Relaxed structures: amorphous SiO2/HfO2 with an oxide layer of 75% Be and 25% La

Each slab has the added oxide between SiO2 below and HfO2 above. Learned potentials melted, quenched and relaxed it. DFT then relaxed only its middle, for up to 12 steps.

A slab (Be6Hf24La2O105Si24), relaxed in r2SCAN:
161
Lattice="10.5 0 0 0 10.5 0 0 0 28" pbc="T T F"
O 0.076 7.246 5.057
O 2.615 6.814 5.233
O 3.907 4.44 5.638
O 7.717 6.801 5.587
O 5.443 2.107 5.724
O 1.752 9.341 5.699
O 6.523 4.466 5.775
Si 1.427 7.761 5.809
O 3.986 0.092 5.883
O 5.176 6.732 5.876
Si 9.23 7.217 5.986
Si 3.738 6.014 6.066
O 6.92 10.473 6.069
Si 5.208 3.607 6.201
O 9.103 8.836 6.172
Si 6.545 5.991 6.342
Si 5.449 0.635 6.403
Si 2.524 10.424 6.631
Si 8.323 10.082 6.84
O 1.488 1.186 6.857
O 9.348 0.839 7.042
O 9.539 5.99 7.031
O 10.342 3.313 7.071
O 1.266 7.563 7.426
Si 0.108 1.765 7.551
O 3.376 6.123 7.651
O 5.057 3.62 7.817
Si 10.142 4.735 7.851
O 5.37 0.556 8.023
O 6.45 5.825 7.993
O 2.964 9.984 8.15
O 7.96 9.428 8.267
Si 2.001 6.512 8.422
O 1.083 5.178 8.462
O 9.005 4.366 8.859
Si 5.653 4.68 8.881
Si 4.172 0.146 9.028
O 0.083 1.724 9.209
O 3.68 1.494 9.724
Si 8.239 9.375 9.836
O 4.403 5.02 9.864
O 2.116 7.203 9.9
O 6.751 4.135 9.956
O 4.523 9.588 10.181
O 8.572 0.391 10.275
Si 8.311 4.328 10.268
O 9.351 8.264 10.287
Si 9.632 1.574 10.529
O 6.926 8.846 10.549
O 8.904 2.978 10.968
O 8.708 5.688 11.036
O 5.03 7.154 11.018
Si 5.45 8.69 11.114
Si 3.677 1.879 11.288
Si 4.398 5.711 11.329
O 2.586 3.043 11.474
Si 9.306 7.141 11.479
Si 1.966 7.214 11.556
O 5.175 2.39 11.705
O 10.365 1.139 11.935
O 0.375 6.924 11.918
O 2.892 5.891 11.96
O 3.337 0.612 12.236
O 5.383 4.956 12.367
O 2.53 8.439 12.455
O 8.296 7.625 12.677
O 5.574 8.981 12.723
Si 5.477 3.424 12.918
Be 6.814 8.065 13.202
Si 9.56 1.04 13.4
La 1.575 3.14 13.355
O 8.069 0.419 13.484
O 6.903 3.052 13.604
Be 8.358 3.641 13.736
Hf 3.49 9.829 13.726
O 9.555 2.607 13.865
O 8.696 5.111 13.93
O 4.214 3.313 13.956
Be 8.247 6.632 14.078
O 10.497 0.118 14.338
O 6.767 7.098 14.424
O 4.917 0.584 14.634
O 2.386 1.239 14.652
Be 9.92 5.673 14.666
O 0.713 4.877 14.849
Hf 6.876 0.892 15.027
O 9.514 7.107 15.048
O 4.222 8.2 15.082
Be 1.238 0.348 15.236
O 2.079 9.414 15.462
Hf 3.962 2.232 15.63
O 6.923 9.455 15.791
O 5.998 2.585 16.129
O 2.518 3.584 16.127
Hf 5.902 7.712 16.078
La 9.434 9.116 16.101
O 8.467 1.108 16.273
Hf 2.694 7.574 16.316
Si 1.185 4.452 16.363
O 0.643 0.673 16.855
O 4.288 6.353 16.893
O 7.209 5.784 17.033
O 1.378 5.965 17.008
O 3.77 0.841 17.162
O 0.076 3.633 17.191
Hf 9.588 1.925 17.624
Hf 6.394 3.995 17.574
O 1.104 8.429 17.623
Hf 2.188 10.195 17.71
O 3.532 8.565 17.871
O 9.208 7.944 18.155
O 6.141 7.955 18.203
O 4.62 3.385 18.263
O 7.794 2.9 18.382
Hf 0.566 6.839 18.796
Hf 7.745 6.791 18.76
Hf 4.39 6.921 18.852
Hf 4.391 1.606 18.953
O 9.147 0.859 19.224
O 6.153 0.873 19.34
O 5.95 5.589 19.325
O 9.487 5.721 19.345
O 2.49 6.203 19.339
O 2.592 0.574 19.393
Be 7.666 1.594 19.427
O 0.73 1.848 21.005
O 4.221 1.848 21.005
O 7.727 1.843 21.002
O 0.733 7.095 20.986
O 4.216 7.096 20.987
O 7.727 7.09 20.984
O 0.729 4.566 21.198
O 4.229 4.567 21.198
O 7.728 4.561 21.188
O 0.731 9.82 21.188
O 4.227 9.82 21.188
O 7.729 9.816 21.181
Hf 2.479 0.439 21.485
Hf 5.979 0.434 21.48
Hf 9.48 0.433 21.481
Hf 2.478 5.683 21.476
Hf 5.979 5.678 21.472
Hf 9.479 5.677 21.471
Hf 0.728 3.096 22.592
Hf 4.228 3.097 22.591
Hf 7.728 3.094 22.588
Hf 0.73 8.343 22.572
Hf 4.227 8.345 22.573
Hf 7.729 8.342 22.567
O 5.977 7.049 22.938
O 9.48 7.046 22.939
O 2.478 1.801 22.967
O 5.979 1.798 22.958
O 9.478 1.796 22.96
O 2.478 4.246 23.011
O 5.982 4.243 23.01
O 9.475 4.241 23.009
O 2.477 7.051 22.951
O 2.479 9.493 23.004
O 5.981 9.489 22.999
O 9.477 9.486 22.997

A slab (Be6Hf24La2O105Si24), relaxed in r2SCAN:
161
Lattice="10.5 0 0 0 10.5 0 0 0 28" pbc="T T F"
O 1.272 0.677 5.242
O 3.287 2.171 5.209
O 3.533 9.895 5.153
O 3.229 7.18 5.502
O 9.991 2.781 5.596
O 2.45 4.68 5.719
Si 2.821 0.724 5.756
O 9.232 0.253 5.945
O 5.011 3.895 5.896
Si 0.002 1.269 6.003
O 7.404 2.807 6.052
Si 3.462 3.5 6.115
Si 3.416 8.642 6.183
Si 2.376 6.126 6.413
Si 8.826 3.444 6.523
O 8.62 5.064 6.622
O 0.836 6.633 6.575
Si 6.089 3.212 6.9
O 1.993 8.897 6.979
O 4.726 8.61 7.116
O 7.237 9.408 7.07
Si 8.752 9.887 7.244
O 6.768 6.92 7.316
O 3.221 0.674 7.362
O 9.786 8.64 7.417
Si 0.744 7.982 7.506
O 0.48 1.343 7.562
O 5.498 1.942 7.722
O 3.233 3.182 7.715
Si 7.53 5.58 7.738
Si 6.188 8.374 7.734
O 3.021 6.167 7.928
O 6.457 4.384 7.951
O 9.069 2.975 8.065
Si 3.953 1.817 8.264
O 8.807 0.345 8.563
Si 9.789 1.639 8.622
O 1.162 7.553 9.05
O 6.1 8.601 9.318
O 7.834 5.666 9.375
Si 2.591 6.796 9.375
O 4.083 1.8 9.845
O 10.272 1.786 10.11
O 3.648 7.842 10.065
O 2.387 5.492 10.313
O 5.99 3.773 10.611
Si 6.767 5.264 10.602
Si 5.22 8.032 10.557
O 5.653 6.469 10.77
Si 4.879 2.618 11.044
O 0.908 3.635 11.387
Si 2.348 4.385 11.485
Si 10.374 2.328 11.625
O 3.642 3.479 11.679
O 5.53 9.092 11.784
O 5.419 1.38 11.943
O 7.668 5.439 11.921
O 8.972 2.974 12.136
O 0.525 1.253 12.547
La 10.019 5.378 12.738
Si 5.844 10.486 12.749
O 2.09 5.282 12.818
O 7.344 0.267 13.279
Be 7.919 2.734 13.282
Be 7.328 5.101 13.386
Be 0.486 0.125 13.497
O 1.437 9.462 13.453
O 6.72 3.708 13.637
O 4.865 10.134 14.041
O 10.329 7.388 14.117
O 4.375 5.426 14.205
Si 2.799 5.716 14.216
O 2.625 7.338 14.231
O 10.472 3.858 14.325
O 8.344 5.808 14.272
Si 1.21 8.222 14.412
O 4.141 2.403 14.512
Be 8.292 0.538 14.586
O 8.446 2.239 14.686
Be 8.814 7.2 14.721
O 9.995 0.132 14.755
Hf 5.347 3.811 15.18
La 5.322 7.713 15.235
O 7.684 8.174 15.204
Hf 3.798 0.721 15.424
Si 9.604 3.142 15.416
O 2.033 5.08 15.448
O 6.238 5.621 15.794
O 7.753 0.159 16.02
O 1.838 0.685 16.015
O 1.216 8.578 15.991
Si 0.238 0.503 16.181
O 10.236 2.069 16.516
O 9.143 4.15 16.664
O 3.962 9.502 16.732
O 5.121 1.262 16.841
O 6.683 3.32 16.93
O 4.129 3.835 16.875
O 9.067 6.98 17.044
O 3.809 6.801 17.052
Hf 8.061 8.92 17.083
Hf 7.565 5.454 17.195
Hf 2.501 4.892 17.348
O 10.012 10.209 17.426
Hf 7.331 1.457 17.503
Hf 2.416 8.324 17.53
O 6.548 7.459 17.595
O 1.42 6.499 17.93
O 1.337 3.585 18.2
O 6.717 9.993 18.159
Hf 9.973 3.397 18.512
Hf 4.815 0.055 18.555
Hf 5.051 3.277 18.605
O 6.261 5.099 18.732
Hf 5.027 6.732 18.686
Hf 10.204 7.039 18.695
O 8.827 1.821 18.92
O 1.001 8.771 18.911
O 9.115 5.197 19.04
Be 10.266 9.75 18.999
O 3.653 1.678 19.08
O 6.185 1.712 19.116
O 3.703 5.103 19.104
O 3.902 8.611 19.09
O 8.984 8.681 19.094
O 4.854 3.399 20.727
O 10.107 3.394 20.744
O 4.855 6.901 20.723
O 10.106 6.896 20.744
O 4.853 10.402 20.727
O 10.105 10.392 20.741
O 2.329 3.399 20.925
O 7.58 3.402 20.932
O 2.326 6.899 20.921
O 7.582 6.904 20.933
O 2.326 10.396 20.922
O 7.578 10.405 20.934
Hf 3.446 1.648 21.208
Hf 8.697 1.652 21.228
Hf 3.445 5.151 21.208
Hf 8.697 5.152 21.228
Hf 3.444 8.649 21.206
Hf 8.696 8.654 21.226
Hf 0.866 3.395 22.323
Hf 6.107 3.403 22.315
Hf 0.864 6.896 22.322
Hf 6.107 6.903 22.312
Hf 0.864 10.394 22.321
Hf 6.105 10.404 22.316
O 2.016 1.645 22.74
O 10.074 1.645 22.696
O 4.815 1.655 22.684
O 2.012 5.15 22.74
O 10.069 5.144 22.701
O 4.814 5.156 22.682
O 7.254 5.154 22.745
O 2.013 8.643 22.74
O 4.814 8.653 22.68
O 7.254 8.655 22.746
O 10.069 8.652 22.7
O 7.257 1.655 22.75

A slab (Be6Hf24La2O105Si24), relaxed in r2SCAN:
161
Lattice="10.5 0 0 0 10.5 0 0 0 28" pbc="T T F"
O 6.418 1.572 5.247
O 4.098 6.416 5.248
O 6.151 4.342 5.273
O 1.29 6.825 5.292
O 8.534 3.008 5.42
O 9.166 7.465 5.393
O 7.341 9.453 5.554
O 0.769 2.7 5.819
Si 6.956 3.012 5.816
O 6.619 6.899 5.824
O 4.811 10.078 5.812
O 10.021 4.987 5.882
Si 5.498 5.743 5.88
Si 6.309 0.128 6.006
Si 10.364 6.546 6.022
Si 2.75 7.057 5.987
Si 7.791 7.989 6.107
Si 9.867 3.431 6.227
O 2.774 8.665 6.218
O 2.642 0.963 6.277
Si 3.431 10.082 6.641
Si 2.055 2.389 6.775
O 3.116 3.634 6.796
O 6.863 2.955 7.45
O 5.06 5.32 7.387
O 2.64 6.227 7.381
O 6.517 0.387 7.591
O 10.346 6.828 7.633
Si 3.524 4.917 7.74
O 8.091 8.083 7.715
O 9.66 3.035 7.802
O 3.594 10.123 8.247
O 1.585 2.335 8.333
Si 6.589 1.735 8.477
Si 9.029 7.041 8.554
O 10.113 0.401 8.705
O 8.13 5.674 8.728
Si 0.03 2.001 8.752
O 5.202 1.954 9.274
O 3.364 4.59 9.287
O 7.742 1.7 9.617
O 9.613 8.176 9.649
O 1.483 9.468 9.597
Si 3.042 9.82 9.739
Si 10.399 9.631 9.765
O 5.859 4.921 10.089
Si 7.416 5.252 10.16
O 10.177 2.483 10.269
O 3.711 8.516 10.457
O 3.317 0.686 10.602
Si 4.318 4.691 10.582
Si 8.62 2.464 10.728
Si 4.566 1.726 10.763
O 8.135 3.995 10.915
O 7.725 6.546 11.056
O 4.2 3.235 11.311
O 10.085 10.173 11.258
O 3.884 5.996 11.425
O 1.531 7.358 11.447
Si 3.12 7.447 11.563
O 7.213 9.123 11.737
O 5.634 1.055 11.764
O 8.562 1.591 12.135
Si 7.835 7.722 12.152
Be 0.407 7.07 12.369
Si 9.789 0.517 12.604
O 9.421 7.685 12.65
Hf 6.809 0.119 13.009
O 3.519 8.007 13.053
O 0.573 1.135 13.298
O 0.58 5.932 13.413
O 7.008 7.123 13.449
O 8.879 10.12 13.658
Be 1.45 0.15 14.044
Be 9.766 8.736 14.107
O 0.851 9.129 14.104
Be 5.841 7.829 14.187
O 7.893 3.636 14.305
O 3.037 5.175 14.338
La 8.83 5.657 14.279
O 5.866 9.391 14.325
O 6.222 1.567 14.487
Si 1.546 5.566 14.672
Hf 2.674 8.542 14.735
O 2.834 10.498 14.753
Si 6.644 3.035 15.041
Be 4.377 5.369 14.99
O 4.944 6.929 15.163
O 5.425 4.152 15.298
O 9.396 7.722 15.286
O 0.631 4.424 15.412
O 1.543 6.943 15.661
La 5.246 0.247 16.272
O 6.9 2.725 16.66
O 8.957 5.412 16.83
O 3.598 8.848 16.754
O 3.783 5.417 17.019
O 4.121 2.204 17.099
Hf 10.257 7.388 17.055
O 9.697 1.95 17.242
Hf 10.432 3.879 17.18
Hf 4.964 7.268 17.162
O 9.578 9.457 17.287
O 6.423 8.561 17.432
Hf 5.264 3.895 17.463
O 6.25 5.8 17.641
Be 10.278 0.422 17.835
O 0.677 5.702 17.964
O 1.438 0.442 18.141
O 6.874 0.484 18.151
O 1.613 3.501 18.187
O 1.138 8.118 18.295
Hf 7.995 2.091 18.465
Hf 8.006 9.311 18.485
Hf 2.805 1.937 18.558
Hf 2.528 5.444 18.574
Hf 7.935 5.426 18.593
Hf 2.637 9.215 18.558
O 8.84 7.321 18.837
O 6.714 3.696 18.911
O 9.26 3.872 19.017
O 3.806 7.303 18.966
O 3.949 0.29 19.066
O 3.925 3.869 19.101
O 9.253 0.449 19.154
O 2.752 2.096 20.693
O 8.002 2.096 20.696
O 2.752 5.599 20.693
O 8.002 5.597 20.695
O 2.753 9.096 20.692
O 8.003 9.095 20.694
O 0.03 2.094 20.895
O 5.281 2.096 20.891
O 0.03 5.593 20.893
O 5.281 5.595 20.89
O 0.031 9.094 20.892
O 5.281 9.096 20.889
Hf 4.17 0.347 21.177
Hf 9.42 0.342 21.18
Hf 4.169 3.846 21.176
Hf 9.418 3.843 21.181
Hf 4.168 7.346 21.175
Hf 9.418 7.343 21.18
Hf 1.506 2.093 22.28
Hf 6.755 2.094 22.28
Hf 1.506 5.593 22.28
Hf 6.755 5.595 22.28
Hf 1.507 9.092 22.279
Hf 6.754 9.095 22.279
O 2.803 0.345 22.649
O 2.801 3.845 22.648
O 0.361 0.342 22.705
O 5.61 0.346 22.702
O 8.052 0.344 22.653
O 0.36 3.843 22.708
O 5.61 3.846 22.704
O 8.051 3.846 22.654
O 0.362 7.343 22.705
O 2.802 7.346 22.651
O 5.61 7.346 22.702
O 8.051 7.346 22.655

A slab (Be6Hf24La2O105Si24), relaxed in r2SCAN:
161
Lattice="10.5 0 0 0 10.5 0 0 0 28" pbc="T T F"
O 2.559 4.74 5.212
O 4.433 6.752 5.226
O 5.259 4.156 5.282
O 10.474 4.151 5.549
Si 4.066 5.213 5.66
O 2.59 8.597 5.659
O 5.133 9.379 5.722
O 5.955 1.586 5.766
O 10.284 9.016 5.937
O 7.864 3.404 5.96
Si 6.244 3.152 6.146
Si 4.122 8.143 6.065
Si 1.242 4.993 6.164
O 0.971 6.608 6.195
O 7.634 10.082 6.223
Si 6.064 0.06 6.38
Si 1.165 8.214 6.366
Si 9.262 3.897 6.624
Si 8.955 9.348 6.862
O 3.843 5.244 7.259
O 9.126 5.378 7.266
O 8.441 7.936 7.436
O 5.896 3.523 7.692
O 1.379 4.453 7.715
O 4.256 7.725 7.663
O 9.848 2.943 7.838
O 5.434 0.229 7.88
O 1.408 8.662 7.899
O 6.817 6.023 8.04
Si 8.358 6.497 8.116
O 9.446 10.3 8.076
Si 3.867 6.323 8.453
Si 0.545 3.571 8.813
Si 6.134 4.733 8.753
O 2.487 6.548 9.188
Si 6.074 0.286 9.35
Si 1.624 7.901 9.331
O 7.568 0.954 9.406
O 4.858 5.51 9.452
Si 9.04 0.247 9.552
O 1.573 2.644 9.635
O 8.649 6.514 9.659
O 6.131 9.21 9.758
O 10.479 4.66 9.926
O 6.945 4.082 10.044
O 10.282 1.045 10.166
O 0.406 7.363 10.231
O 2.443 8.97 10.155
O 5.196 0.991 10.533
Si 9.938 6.083 10.504
O 8.831 9.582 10.67
Si 1.142 1.641 10.838
O 2.401 0.716 11.218
Si 5.832 8.849 11.29
Si 2.777 9.669 11.547
Si 7.269 3.724 11.602
O 8.793 3.181 11.789
O 6.341 7.465 11.756
O 4.35 9.258 11.782
O 9.375 6.072 12.008
Si 5.659 1.053 12.115
O 6.761 10.132 12.133
O 0.656 2.278 12.241
O 6.443 2.426 12.204
Si 8.493 9.856 12.226
O 6.872 4.76 12.746
O 9.074 0.723 12.839
Si 9.644 2.294 12.847
O 1.956 9.161 12.809
O 8.927 8.564 13.034
O 4.707 0.894 13.361
Si 9.356 6.981 13.365
La 5.796 6.767 13.809
O 0.335 6.801 13.899
Be 6.283 3.85 13.967
O 4.955 4.491 14.329
O 3.348 6.622 14.278
O 9.735 2.738 14.386
Hf 1.852 7.976 14.396
O 8.223 6.594 14.466
O 5.778 9.082 14.742
O 7.153 3.149 15.004
Hf 4.443 0.124 15.243
Be 8.668 3.412 15.306
O 3.167 9.081 15.524
O 0.493 8.922 15.557
O 2.904 1.333 15.685
Hf 3.694 5.175 15.657
La 0.365 0.746 16.013
Be 8.273 7.029 15.959
Be 6.103 8.753 16.167
O 7.202 7.874 16.624
O 5.383 1.24 16.747
O 8.663 4.03 16.742
O 2.326 4.235 16.7
O 4.761 6.388 16.824
O 1.931 6.748 16.761
O 8.442 1.375 16.853
O 4.993 3.808 16.987
O 9.301 6.619 16.984
Hf 6.935 2.816 17.073
O 5.032 9.269 17.248
Hf 3.31 2.466 17.362
Hf 3.391 8.059 17.42
O 1.343 2.063 17.54
Hf 0.313 8.041 17.451
O 9.774 9.664 17.682
O 1.929 9.045 18.125
Be 7.147 8.026 18.197
Hf 8.853 5.266 18.442
Be 0.35 2.698 18.462
Hf 8.626 0.394 18.626
O 6.998 4.244 18.583
Hf 5.194 5.247 18.611
Hf 1.838 5.32 18.565
Hf 5.42 0.233 18.66
O 0.13 4.204 18.662
O 7.095 9.464 18.767
O 3.764 1.36 18.971
O 6.865 1.596 18.981
O 3.45 4.17 18.963
O 6.998 6.729 19.001
O 3.529 6.773 19.049
O 0.152 6.724 19.062
O 10.085 1.639 19.166
O 1.735 0.27 20.737
O 5.233 0.27 20.737
O 8.737 0.27 20.737
O 1.733 5.521 20.735
O 5.235 5.521 20.735
O 8.736 5.521 20.734
O 1.735 2.795 20.929
O 5.235 2.796 20.931
O 8.732 2.796 20.929
O 1.734 8.047 20.927
O 5.235 8.047 20.93
O 8.734 8.047 20.929
Hf 3.484 1.681 21.22
Hf 6.983 1.681 21.22
Hf 10.483 1.681 21.219
Hf 3.484 6.932 21.217
Hf 6.984 6.932 21.218
Hf 10.483 6.931 21.217
Hf 1.735 4.267 22.318
Hf 5.235 4.268 22.319
Hf 8.734 4.268 22.318
Hf 1.734 9.517 22.319
Hf 5.235 9.517 22.32
Hf 8.736 9.517 22.32
O 3.484 0.311 22.695
O 6.984 0.31 22.694
O 10.485 0.312 22.694
O 3.484 3.12 22.744
O 6.984 3.119 22.747
O 10.483 3.12 22.741
O 3.483 5.561 22.692
O 6.986 5.561 22.691
O 10.483 5.562 22.692
O 3.483 8.369 22.744
O 6.985 8.369 22.745
O 10.485 8.369 22.743

A slab (Be6Hf24La2O105Si24), relaxed in r2SCAN:
161
Lattice="10.5 0 0 0 10.5 0 0 0 28" pbc="T T F"
O 8.712 0.802 5.197
O 0.924 1.578 5.312
O 3.571 0.845 5.364
O 9.361 3.34 5.439
O 3.072 6.178 5.353
O 2.744 3.464 5.453
O 8.337 8.736 5.639
O 6.132 10.405 5.595
Si 9.87 1.815 5.777
O 0.664 5.128 5.76
O 8.807 6.131 5.849
O 4.128 8.732 5.823
Si 2.43 1.911 5.881
Si 7.721 10.218 5.941
Si 2.249 4.91 6.001
Si 4.583 10.281 6.122
Si 9.651 4.77 6.183
Si 3.612 7.319 6.409
Si 8.448 7.494 6.679
O 4.711 6.505 7.287
O 9.931 1.533 7.38
O 7.008 7.413 7.373
O 2.352 7.602 7.419
O 2.51 1.845 7.508
O 2.392 4.998 7.626
O 7.852 10.403 7.553
O 4.439 0.126 7.725
O 9.295 4.494 7.755
O 7.606 2.42 8.049
O 9.434 7.773 7.957
O 6.715 4.896 8.137
Si 6.062 6.389 8.148
Si 8.604 1.15 8.234
Si 3.667 1.329 8.527
Si 7.96 3.932 8.508
Si 2.115 6.365 8.458
O 4.771 2.489 8.903
O 0.652 6.369 9.104
Si 10.271 7.7 9.341
O 2.661 0.764 9.677
O 3.111 6.534 9.726
O 5.744 6.798 9.668
O 8.957 1.072 9.82
O 0.799 8.907 9.87
O 8.6 3.711 10.012
Si 4.545 3.042 10.459
O 4.574 4.608 10.473
Si 4.483 6.223 10.538
O 9.233 7.475 10.56
Si 9.302 2.406 10.709
O 0.453 2.394 10.835
Si 1.885 1.538 10.886
O 5.888 2.471 11.167
O 3.138 2.565 11.247
Si 1.525 9.118 11.366
O 3.014 8.716 11.673
O 1.463 0.268 11.857
O 8.422 2.441 12.143
O 6.975 4.785 12.117
O 4.601 6.698 12.052
Si 9.525 7.818 12.119
Si 6.882 3.187 12.214
O 0.589 8.193 12.337
O 8.752 9.186 12.553
Be 3.728 7.793 12.665
O 8.96 6.663 13.072
O 6.288 2.888 13.686
Hf 7.227 5.909 13.705
O 4.606 0.749 13.828
O 6.815 7.959 13.861
O 7.239 0.025 14.034
Si 8.028 9.067 13.993
Be 4.878 2.327 14.165
O 3.821 7.904 14.222
La 2.224 0.793 14.722
O 8.449 4.585 14.651
Be 5.35 7.735 14.705
Si 5.784 0.202 14.757
La 8.507 2.054 14.815
O 3.561 2.83 14.761
O 0.23 1.907 15.084
O 9.051 9.017 15.239
O 5.77 6.239 15.285
Be 2.901 8.088 15.444
O 1.587 8.93 15.511
O 5.484 9.292 15.484
O 6.102 1.458 15.75
Be 3.135 3.62 15.957
Si 9.128 5.01 16.066
O 0.093 5.518 16.271
Hf 0.024 9.284 16.711
O 1.839 3.453 16.783
O 8.029 5.931 16.836
O 9.121 3.516 16.857
O 3.607 7.742 16.894
O 1.299 0.53 17.02
O 9.259 0.638 16.986
O 4.143 4.128 17.048
O 3.932 0.517 17.139
O 6.545 3.828 17.168
Hf 0.282 2.245 17.303
Hf 5.694 5.669 17.309
Hf 5.134 9.197 17.479
Hf 5.495 2.103 17.628
O 10.097 7.563 17.597
Be 0.18 6.069 17.753
O 6.427 7.74 17.783
O 6.411 0.128 17.978
O 1.59 5.783 18.464
Hf 2.766 4.028 18.597
Hf 8.273 7.25 18.586
O 1.528 9.125 18.566
Hf 2.587 0.444 18.655
Hf 8.202 0.585 18.71
Hf 8.014 3.99 18.672
Hf 2.665 7.463 18.705
O 1.59 2.245 18.932
O 6.939 2.263 19.023
O 6.882 5.615 19.038
O 9.511 5.576 19.049
O 4.133 5.794 19.012
O 4.117 2.289 19.102
O 9.475 2.25 19.088
O 8.933 9.233 19.067
O 4.046 9.191 19.173
O 2.976 0.467 20.779
O 8.229 0.461 20.777
O 2.977 3.954 20.77
O 8.232 3.973 20.769
O 2.982 7.444 20.776
O 8.235 7.472 20.768
O 0.255 0.463 20.984
O 5.501 0.465 20.973
O 0.254 3.966 20.971
O 5.506 3.963 20.957
O 0.262 7.466 20.968
O 5.507 7.46 20.959
Hf 4.385 2.215 21.259
Hf 9.642 2.216 21.262
Hf 4.386 5.71 21.253
Hf 9.642 5.718 21.255
Hf 4.393 9.209 21.257
Hf 9.642 9.213 21.267
Hf 6.97 3.968 22.35
Hf 6.976 7.463 22.35
Hf 1.726 0.461 22.367
Hf 6.973 0.465 22.358
Hf 1.726 3.962 22.358
Hf 1.725 7.458 22.36
O 3.016 2.215 22.736
O 8.262 2.222 22.724
O 3.015 5.701 22.73
O 8.262 5.722 22.72
O 3.017 9.205 22.724
O 8.265 9.214 22.733
O 0.575 2.216 22.792
O 5.823 2.221 22.783
O 0.572 5.716 22.788
O 5.821 5.714 22.779
O 0.577 9.208 22.797
O 5.826 9.211 22.781

A slab (Be6Hf24La2O105Si24), relaxed in r2SCAN:
161
Lattice="10.5 0 0 0 10.5 0 0 0 28" pbc="T T F"
O 4.519 5.859 5.221
O 4.384 8.617 5.322
O 6.736 7.377 5.36
O 4.951 3.143 5.555
O 8.844 5.83 5.698
Si 5.155 7.275 5.744
O 5.227 0.574 5.757
O 8.979 3.137 5.897
O 2.621 10.382 6.01
O 0.638 4.596 6.154
Si 4.517 4.554 6.212
Si 4.161 9.939 6.229
Si 8.043 7.101 6.295
O 8.569 0.456 6.403
Si 9.541 4.578 6.414
O 9.036 8.365 6.356
O 1.422 2.11 6.465
Si 5.426 1.963 6.572
Si 8.461 1.982 6.919
O 3.075 4.313 6.905
Si 1.598 0.597 7.045
Si 1.624 3.633 7.019
O 6.899 2.22 7.138
Si 9.264 9.726 7.193
O 0.322 10.137 7.238
O 5.689 4.797 7.319
O 5.017 7.252 7.37
O 7.51 6.721 7.792
O 4.508 1.939 7.926
O 4.37 9.854 7.868
O 9.303 4.631 8.047
Si 6.006 6.187 8.091
O 9.339 2.092 8.3
O 2.257 0.732 8.524
O 1.1 3.578 8.572
Si 3.866 0.668 8.71
O 8.564 9.489 8.661
Si 10.008 3.449 8.932
O 5.854 6.131 9.709
O 4.311 0.589 10.271
Si 8.535 9.247 10.262
O 7.748 7.836 10.445
O 9.885 3.428 10.495
O 10.129 9.139 10.506
O 8.168 5.314 10.809
Si 7.063 6.464 10.8
O 2.011 7.911 10.863
O 7.807 10.211 11.317
Si 0.653 8.457 11.513
Si 9.055 4.22 11.599
Si 4.513 1.2 11.759
O 4.995 2.699 11.797
La 3.48 6.69 11.96
O 6.217 6.471 12.191
O 10.342 7.251 12.219
O 8.047 3.236 12.346
O 3.025 1.083 12.548
O 10.058 4.813 12.677
O 0.98 9.535 12.717
O 5.412 0.293 12.827
O 3.542 9.013 12.815
Be 2.397 10.062 12.753
Be 4.911 3.488 13.088
O 1.02 2.635 13.189
Si 0.306 6.113 13.244
O 9.477 0.608 13.439
O 1.891 6.021 13.36
Hf 7.745 10.327 13.359
Si 2.47 2.342 13.648
O 6.085 8.571 13.575
Si 4.777 9.521 13.725
Si 7.417 3.368 13.814
O 3.545 3.589 13.788
Si 6.195 6.918 13.81
O 6.029 4.148 13.854
O 8.878 8.755 13.908
Be 10.201 9.719 13.861
O 4.684 6.444 14.189
O 7.205 1.837 14.261
O 10.011 6.368 14.703
O 7.439 6.693 14.734
O 8.449 4.087 14.846
Be 8.752 7.561 14.93
O 2.479 1.533 15.048
La 10.429 1.864 15.143
O 4.32 9.767 15.207
O 0.275 9.861 15.29
Si 9.702 4.949 15.546
O 0.515 4.119 15.643
Hf 3.879 5.079 15.621
O 7.138 10.338 15.572
Be 6.785 1.339 15.664
Be 3.073 1.933 16.397
O 2.863 6.401 16.508
O 6.099 2.327 16.654
O 2.993 3.49 16.671
O 9 7.993 16.675
O 5.498 5.067 16.826
O 8.805 2.602 16.893
O 8.952 5.324 16.93
O 5.646 7.938 16.984
Hf 7.318 9.194 17.247
Hf 4.097 9.438 17.176
Hf 0.178 9.524 17.168
Hf 7.303 3.995 17.287
O 2.131 8.906 17.289
O 3.731 0.931 17.363
O 0.515 0.947 17.466
O 8.819 10.329 18.033
O 5.821 10.282 18.156
O 0.818 5.6 18.378
Hf 2.162 7.101 18.368
Hf 5.359 1.699 18.478
Hf 9.448 1.705 18.494
Hf 2.173 4.025 18.471
Hf 5.439 6.508 18.47
Hf 9.102 6.706 18.471
O 7.263 5.481 18.688
O 3.583 5.568 18.803
O 7.255 2.739 18.943
O 7.502 7.976 18.939
O 0.213 8.078 18.852
O 3.976 8.129 18.921
O 0.445 3.018 19.031
O 3.884 2.936 19.067
O 2.129 1.611 20.635
O 5.621 1.609 20.637
O 9.116 1.608 20.637
O 2.126 6.867 20.61
O 5.619 6.862 20.615
O 9.117 6.864 20.611
O 2.126 4.137 20.82
O 5.621 4.135 20.831
O 9.122 4.134 20.826
O 2.128 9.394 20.809
O 5.63 9.392 20.812
O 9.126 9.392 20.809
Hf 0.374 3.023 21.118
Hf 3.873 3.019 21.123
Hf 7.371 3.021 21.124
Hf 0.376 8.277 21.089
Hf 3.877 8.275 21.09
Hf 7.376 8.274 21.093
Hf 2.129 0.353 22.213
Hf 5.628 0.353 22.216
Hf 9.126 0.353 22.214
Hf 2.125 5.615 22.199
Hf 5.621 5.615 22.206
Hf 9.123 5.615 22.201
O 0.375 1.648 22.588
O 3.875 1.647 22.597
O 7.37 1.649 22.598
O 0.375 4.467 22.635
O 3.87 4.465 22.643
O 7.373 4.468 22.641
O 0.372 6.907 22.561
O 3.871 6.907 22.568
O 7.37 6.907 22.569
O 0.378 9.705 22.627
O 3.879 9.703 22.627
O 7.38 9.704 22.632
